Relaxed crystal structures

LuMn2C2 (P-3m1), relaxed in r2SCAN:
{"group": "P-3m1", "cell": {"a": 3.324, "c": 5.907}, "sites": [["Lu", "1a", 0, 0, 0], ["Mn", "2d", "1/3", "2/3", 0.6293], ["C", "2d", "1/3", "2/3", 0.2765]]}
